Relaxed structures: P63mc CdBr2(0001) [4H polytype] on R-3m SmSI(0001)

4 cells of CdBr2(0001) on 3 of SmSI(0001), with [2-1-10] along [10-10]; the film is strained by −1.1% and −1.1% in the plane and +1.6% along its normal. The learned potential PET-MAD placed the film on the substrate, for up to three pairs of terminations. DFT then relaxed up to 6 Å on each side of the interface, with the rest of the substrate held and the rest of the film rigid, and the same atoms of each slab alone.

The interface (32 Br, 16 Cd, 12 I, 12 S and 12 Sm atoms), relaxed in r2SCAN+rVV10:
84
Lattice="0 7.8925 0 -6.8351 -3.9462 0 0 0 57.6" pbc="T T F"
I -4.557 0.001 6.797
I 0 0.001 6.797
I -2.279 3.947 6.797
Sm -2.28 -1.315 8.741
Sm -4.558 2.631 8.741
Sm -0.001 2.631 8.741
S -4.556 -2.63 9.459
S -6.834 1.316 9.459
S -2.277 1.316 9.459
S -2.278 -1.315 11.468
S -4.557 2.631 11.468
S 0 2.631 11.468
Sm -4.557 -2.631 12.229
Sm -2.278 1.315 12.229
Sm 0 5.262 12.229
I -4.557 0 14.232
I 0 0 14.232
I -2.278 3.946 14.232
I -2.278 -1.315 17.548
I -4.557 2.631 17.548
I 0 2.631 17.548
Sm -4.557 -2.631 19.55
Sm -2.278 1.315 19.55
Sm 0 5.262 19.55
S -4.557 0 20.312
S 0 0 20.312
S -2.278 3.946 20.312
S -4.559 -2.629 22.37
S -6.827 1.317 22.371
S -2.275 1.308 22.37
Sm -4.553 -0.002 23.128
Sm -6.832 3.945 23.128
Sm -2.275 3.945 23.119
I -4.527 2.645 25.104
I -0.021 2.64 25.113
I -2.278 6.549 25.113
Br -5.518 -1.903 28.627
Br -2.142 0.117 28.627
Br -5.588 2.029 28.641
Br -2.142 4.027 28.59
Cd -4.417 0.078 30.224
Cd -0.99 2.064 30.19
Cd -4.414 4.011 30.197
Cd -1.019 6 30.2
Br -6.698 -3.867 31.778
Br -6.708 0.069 31.787
Br -3.278 2.059 31.786
Br -3.273 5.991 31.789
Br -5.559 -1.893 34.945
Br -2.141 0.08 34.945
Br -5.559 2.053 34.945
Br -2.141 4.026 34.945
Cd -6.7 -3.867 36.535
Cd -3.282 -1.894 36.535
Cd -6.7 0.079 36.535
Cd -3.282 2.052 36.535
Br -4.422 0.078 38.13
Br -1.004 2.051 38.13
Br -4.422 4.024 38.13
Br -1.004 5.998 38.13
Br -5.56 -1.895 41.358
Br -2.143 0.078 41.358
Br -5.56 2.051 41.358
Br -2.143 4.025 41.358
Cd -4.42 0.079 42.952
Cd -1.003 2.052 42.952
Cd -4.42 4.025 42.952
Cd -1.003 5.998 42.952
Br -6.699 -3.866 44.546
Br -3.281 -1.893 44.546
Br -6.699 0.08 44.546
Br -3.281 2.053 44.546
Br -5.554 -1.891 47.709
Br -2.136 0.082 47.709
Br -5.554 2.055 47.709
Br -2.136 4.028 47.709
Cd -6.695 -3.866 49.289
Cd -3.278 -1.893 49.289
Cd -6.695 0.08 49.289
Cd -3.278 2.053 49.289
Br -4.419 0.079 50.872
Br -1.001 2.052 50.872
Br -4.419 4.025 50.872
Br -1.001 5.998 50.872

The strained slab of P63mc CdBr2(0001) [4H polytype] alone (32 Br and 16 Cd atoms), relaxed in r2SCAN+rVV10:
48
Lattice="0 7.8925 0 -6.8351 -3.9462 0 0 0 35.84" pbc="T T F"
Br -5.557 -1.894 6.793
Br -2.139 0.08 6.793
Br -5.557 2.053 6.793
Br -2.139 4.026 6.793
Cd -4.416 0.081 8.38
Cd -0.998 2.054 8.38
Cd -4.416 4.027 8.38
Cd -0.998 6.001 8.38
Br -6.693 -3.865 9.958
Br -3.276 -1.891 9.958
Br -6.693 0.082 9.958
Br -3.276 2.055 9.958
Br -5.556 -1.889 13.12
Br -2.139 0.084 13.12
Br -5.556 2.057 13.12
Br -2.139 4.03 13.12
Cd -6.697 -3.863 14.71
Cd -3.28 -1.89 14.71
Cd -6.697 0.083 14.71
Cd -3.28 2.056 14.71
Br -4.419 0.082 16.305
Br -1.002 2.056 16.305
Br -4.419 4.029 16.305
Br -1.002 6.002 16.305
Br -5.558 -1.891 19.533
Br -2.14 0.083 19.533
Br -5.558 2.056 19.533
Br -2.14 4.029 19.533
Cd -4.418 0.083 21.127
Cd -1 2.056 21.127
Cd -4.418 4.029 21.127
Cd -1 6.002 21.127
Br -6.696 -3.862 22.721
Br -3.279 -1.889 22.721
Br -6.696 0.084 22.721
Br -3.279 2.057 22.721
Br -5.551 -1.887 25.884
Br -2.134 0.086 25.884
Br -5.551 2.059 25.884
Br -2.134 4.032 25.884
Cd -6.693 -3.862 27.464
Cd -3.275 -1.889 27.464
Cd -6.693 0.084 27.464
Cd -3.275 2.057 27.464
Br -4.416 0.083 29.047
Br -0.999 2.056 29.047
Br -4.416 4.029 29.047
Br -0.999 6.002 29.047
